Relaxed crystal structures

Ba2CoNbO6 (Fm-3m), no spin, relaxed in r2SCAN+U:
{"group": "Fm-3m", "cell": {"a": 7.958}, "sites": [["Ba", "8c", 0.25, 0.25, 0.25], ["Co", "4a", 0, 0, 0], ["Nb", "4b", 0.5, 0.5, 0.5], ["O", "24e", 0.2484, 0, 0]]}

La2CoTiO6 (C2/m), relaxed in r2SCAN+U:
{"group": "C2/m", "cell": {"a": 9.692, "b": 5.545, "c": 5.621, "beta": 125.44}, "sites": [["La", "4i", 0.2517, 0, 0.7622], ["Co", "2a", 0, 0, 0], ["Ti", "2d", 0, 0.5, 0.5], ["O", "4i", 0.2595, 0, 0.3485], ["O", "8j", 0.0492, 0.256, 0.7902]]}

CoScAc2O6 (Fm-3m), relaxed in r2SCAN+U:
{"group": "Fm-3m", "cell": {"a": 7.927}, "sites": [["Ac", "8c", 0.25, 0.25, 0.25], ["Co", "4a", 0, 0, 0], ["Sc", "4b", 0.5, 0.5, 0.5], ["O", "24e", 0.2412, 0, 0]]}

Ac2CoInO6 (C2/m), relaxed in r2SCAN+U:
{"group": "C2/m", "cell": {"a": 9.803, "b": 5.651, "c": 5.741, "beta": 125.28}, "sites": [["Co", "2a", 0, 0, 0], ["In", "2d", 0, 0.5, 0.5], ["Ac", "4i", 0.2518, 0, 0.7566], ["O", "4i", 0.2376, 0, 0.3034], ["O", "8j", 0.0363, 0.2397, 0.7999]]}

Ac2CoInO6 (Fm-3m), no spin, relaxed in r2SCAN+U:
{"group": "Fm-3m", "cell": {"a": 8.01}, "sites": [["Ac", "8c", 0.25, 0.25, 0.25], ["Co", "4a", 0, 0, 0], ["In", "4b", 0.5, 0.5, 0.5], ["O", "24e", 0.2383, 0, 0]]}

Ac2CoTiO6 (Fm-3m), relaxed in r2SCAN+U:
{"group": "Fm-3m", "cell": {"a": 7.981}, "sites": [["Ac", "8c", 0.25, 0.25, 0.25], ["Co", "4a", 0, 0, 0], ["Ti", "4b", 0.5, 0.5, 0.5], ["O", "24e", 0.2566, 0, 0]]}

Ac2CoTiO6 (C2/m), relaxed in r2SCAN+U:
{"group": "C2/m", "cell": {"a": 9.831, "b": 5.628, "c": 5.722, "beta": 125.82}, "sites": [["Ac", "4i", 0.251, 0, 0.7537], ["Co", "2a", 0, 0, 0], ["Ti", "2d", 0, 0.5, 0.5], ["O", "4i", 0.2586, 0, 0.3214], ["O", "8j", 0.0335, 0.2565, 0.7744]]}

CoScAc2O6 (R-3), no spin, relaxed in r2SCAN+U:
{"group": "R-3", "cell": {"a": 5.626, "c": 13.689}, "sites": [["Co", "3a", 0, 0, 0], ["Sc", "3b", 0, 0, 0.5], ["Ac", "6c", 0, 0, 0.2495], ["O", "18f", 0.0122, 0.4734, 0.7473]]}

Ba2CoNbO6 (Fm-3m), relaxed in PBEsol:
{"group": "Fm-3m", "cell": {"a": 7.886}, "sites": [["Ba", "8c", 0.25, 0.25, 0.25], ["Co", "4a", 0, 0, 0], ["Nb", "4b", 0.5, 0.5, 0.5], ["O", "24e", 0.2467, 0, 0]]}

CoScAc2O6 (Fm-3m), relaxed in PBEsol:
{"group": "Fm-3m", "cell": {"a": 7.858}, "sites": [["Ac", "8c", 0.25, 0.25, 0.25], ["Co", "4a", 0, 0, 0], ["Sc", "4b", 0.5, 0.5, 0.5], ["O", "24e", 0.2406, 0, 0]]}
